Relaxed structures: Fm-3m ScN(100) on Fm-3m SrO(100)

5 cells of ScN(100) on 4 of SrO(100), with [031] along [011]; the film is strained by +2.3% and +2.3% in the plane and −0.7% along its normal. The learned potential PET-MAD placed the film on the substrate, for up to three pairs of terminations. DFT then relaxed up to 6 Å on each side of the interface, with the rest of the substrate held and the rest of the film rigid, and the same atoms of each slab alone.

The interface (50 N, 28 O, 50 Sc and 28 Sr atoms), relaxed in r2SCAN+rVV10:
156
Lattice="7.2816 0 0 0 7.2816 0 0 0 51.84" pbc="T T F"
Sr 0 0 6.778
Sr 3.64 0 6.778
O 1.819 1.816 6.849
O 5.46 1.816 6.849
Sr 0 3.641 6.778
Sr 3.64 3.641 6.778
O 1.819 5.457 6.849
O 5.46 5.457 6.849
O 3.639 0.001 9.33
O 7.28 0.001 9.33
Sr 1.821 1.822 9.328
Sr 5.462 1.822 9.328
O 3.639 3.642 9.33
O 7.28 3.642 9.33
Sr 1.821 5.463 9.328
Sr 5.462 5.463 9.328
Sr 0 0 11.91
Sr 3.641 0 11.91
O 1.82 1.82 11.91
O 5.461 1.82 11.91
Sr 0 3.641 11.91
Sr 3.641 3.641 11.91
O 1.82 5.461 11.91
O 5.461 5.461 11.91
O 0 0 14.484
O 3.641 0 14.484
Sr 1.82 1.82 14.484
Sr 5.461 1.82 14.484
O 0 3.641 14.484
O 3.641 3.641 14.484
Sr 1.82 5.461 14.484
Sr 5.461 5.461 14.484
Sr 0 0 17.059
Sr 3.641 0 17.059
O 1.82 1.82 17.059
O 5.461 1.82 17.059
Sr 0 3.641 17.059
Sr 3.641 3.641 17.059
O 1.82 5.461 17.059
O 5.461 5.461 17.059
Sr 1.822 1.819 19.627
Sr 5.457 1.821 19.624
O 0.036 3.658 19.648
O 3.62 3.677 19.638
Sr 1.819 5.453 19.593
Sr 5.455 5.455 19.627
O 3.596 7.26 19.649
O 0.02 7.238 19.659
O 5.478 1.83 22.019
O 1.862 1.839 22.059
O 5.412 5.499 22.055
Sr 3.561 0.102 22.219
Sr 0.087 3.507 22.229
Sr 3.743 3.72 22.234
Sr 7.16 7.185 22.215
O 1.776 5.421 22.703
Sc 1.731 5.374 24.839
N 2.509 0.237 25.147
N 0.9 3.147 25.141
N 3.908 4.532 25.133
Sc 3.158 2.359 25.243
N 6.822 6.14 25.154
Sc 0.241 1.018 25.276
N 5.343 1.675 25.256
Sc 6.035 3.861 25.261
Sc 4.695 6.781 25.258
Sc 2.435 0.182 27.343
N 3.15 2.422 27.348
Sc 0.996 3.202 27.338
Sc 3.845 4.61 27.336
Sc 6.865 6.048 27.344
N 0.268 0.96 27.36
Sc 5.345 1.688 27.396
N 6.084 3.886 27.353
N 1.718 5.332 27.376
N 4.623 6.769 27.355
N 2.443 0.236 29.578
Sc 0.265 0.968 29.579
N 5.351 1.689 29.58
Sc 3.157 2.412 29.579
N 0.981 3.144 29.577
Sc 6.074 3.883 29.579
N 3.9 4.598 29.577
Sc 1.713 5.33 29.58
N 6.807 6.06 29.578
Sc 4.631 6.774 29.579
Sc 2.44 0.232 31.792
N 0.255 0.961 31.792
Sc 5.352 1.689 31.792
N 3.168 2.417 31.792
Sc 0.983 3.145 31.792
N 6.08 3.873 31.792
Sc 3.896 4.601 31.792
N 1.712 5.329 31.792
Sc 6.809 6.058 31.792
N 4.624 6.786 31.792
N 2.44 0.232 34.027
Sc 0.255 0.961 34.027
N 5.352 1.689 34.027
Sc 3.168 2.417 34.027
N 0.983 3.145 34.027
Sc 6.08 3.873 34.027
N 3.896 4.601 34.027
Sc 1.712 5.329 34.027
N 6.809 6.058 34.027
Sc 4.624 6.786 34.027
Sc 2.44 0.232 36.261
N 0.255 0.961 36.261
Sc 5.352 1.689 36.261
N 3.168 2.417 36.261
Sc 0.983 3.145 36.261
N 6.08 3.873 36.261
Sc 3.896 4.601 36.261
N 1.712 5.329 36.261
Sc 6.809 6.058 36.261
N 4.624 6.786 36.261
N 2.44 0.232 38.496
Sc 0.255 0.961 38.496
N 5.352 1.689 38.496
Sc 3.168 2.417 38.496
N 0.983 3.145 38.496
Sc 6.08 3.873 38.496
N 3.896 4.601 38.496
Sc 1.712 5.329 38.496
N 6.809 6.058 38.496
Sc 4.624 6.786 38.496
Sc 2.44 0.232 40.731
N 0.255 0.961 40.731
Sc 5.352 1.689 40.731
N 3.168 2.417 40.731
Sc 0.983 3.145 40.731
N 6.08 3.873 40.731
Sc 3.896 4.601 40.731
N 1.712 5.329 40.731
Sc 6.809 6.058 40.731
N 4.624 6.786 40.731
Sc 0.258 0.96 42.935
Sc 3.17 2.416 42.935
Sc 6.083 3.872 42.935
Sc 1.714 5.329 42.935
Sc 4.627 6.785 42.935
N 2.439 0.231 42.95
N 5.351 1.688 42.95
N 0.983 3.144 42.95
N 3.895 4.6 42.95
N 6.808 6.057 42.95
Sc 2.44 0.23 45.078
N 0.255 0.959 45.108
Sc 5.353 1.686 45.078
N 3.167 2.416 45.108
Sc 0.984 3.142 45.078
N 6.08 3.872 45.108
Sc 3.896 4.599 45.078
N 1.711 5.328 45.108
Sc 6.809 6.055 45.078
N 4.624 6.784 45.108

The strained slab of Fm-3m ScN(100) alone (50 N and 50 Sc atoms), relaxed in r2SCAN+rVV10:
100
Lattice="7.2816 0 0 0 7.2816 0 0 0 33.6" pbc="T T F"
N 2.433 0.227 6.837
Sc 0.249 0.954 6.847
N 5.346 1.683 6.837
Sc 3.162 2.41 6.847
N 0.977 3.14 6.837
Sc 6.074 3.866 6.847
N 3.889 4.596 6.837
Sc 1.705 5.323 6.847
N 6.802 6.052 6.837
Sc 4.618 6.779 6.847
Sc 2.433 0.226 8.995
N 0.249 0.955 8.988
Sc 5.346 1.682 8.995
N 3.161 2.411 8.988
Sc 0.977 3.139 8.995
N 6.074 3.867 8.988
Sc 3.889 4.595 8.995
N 1.705 5.324 8.988
Sc 6.802 6.051 8.995
N 4.618 6.78 8.988
N 2.433 0.227 11.218
Sc 0.248 0.954 11.218
N 5.346 1.683 11.218
Sc 3.161 2.41 11.218
N 0.977 3.139 11.218
Sc 6.074 3.866 11.218
N 3.89 4.596 11.218
Sc 1.705 5.323 11.218
N 6.802 6.052 11.218
Sc 4.617 6.779 11.218
Sc 2.433 0.226 13.429
N 0.249 0.954 13.429
Sc 5.346 1.683 13.429
N 3.161 2.411 13.429
Sc 0.977 3.139 13.429
N 6.074 3.867 13.429
Sc 3.889 4.595 13.429
N 1.705 5.323 13.429
Sc 6.802 6.052 13.429
N 4.618 6.78 13.429
N 2.433 0.226 15.664
Sc 0.249 0.954 15.664
N 5.346 1.683 15.664
Sc 3.161 2.411 15.664
N 0.977 3.139 15.664
Sc 6.074 3.867 15.664
N 3.889 4.595 15.664
Sc 1.705 5.323 15.664
N 6.802 6.052 15.664
Sc 4.618 6.78 15.664
Sc 2.433 0.226 17.899
N 0.249 0.954 17.899
Sc 5.346 1.683 17.899
N 3.161 2.411 17.899
Sc 0.977 3.139 17.899
N 6.074 3.867 17.899
Sc 3.889 4.595 17.899
N 1.705 5.323 17.899
Sc 6.802 6.052 17.899
N 4.618 6.78 17.899
N 2.433 0.226 20.134
Sc 0.249 0.954 20.134
N 5.346 1.683 20.134
Sc 3.161 2.411 20.134
N 0.977 3.139 20.134
Sc 6.074 3.867 20.134
N 3.889 4.595 20.134
Sc 1.705 5.323 20.134
N 6.802 6.052 20.134
Sc 4.618 6.78 20.134
Sc 2.433 0.226 22.369
N 0.249 0.954 22.369
Sc 5.346 1.683 22.369
N 3.161 2.411 22.369
Sc 0.977 3.139 22.369
N 6.074 3.867 22.369
Sc 3.889 4.595 22.369
N 1.705 5.323 22.369
Sc 6.802 6.052 22.369
N 4.618 6.78 22.369
N 2.432 0.225 24.588
Sc 0.251 0.954 24.572
N 5.345 1.682 24.588
Sc 3.164 2.41 24.572
N 0.976 3.138 24.588
Sc 6.077 3.866 24.572
N 3.889 4.594 24.588
Sc 1.708 5.323 24.572
N 6.801 6.051 24.588
Sc 4.62 6.779 24.572
Sc 2.433 0.224 26.715
N 0.248 0.953 26.746
Sc 5.346 1.68 26.715
N 3.161 2.409 26.746
Sc 0.977 3.136 26.715
N 6.074 3.866 26.746
Sc 3.89 4.593 26.715
N 1.705 5.322 26.746
Sc 6.803 6.049 26.715
N 4.617 6.778 26.746
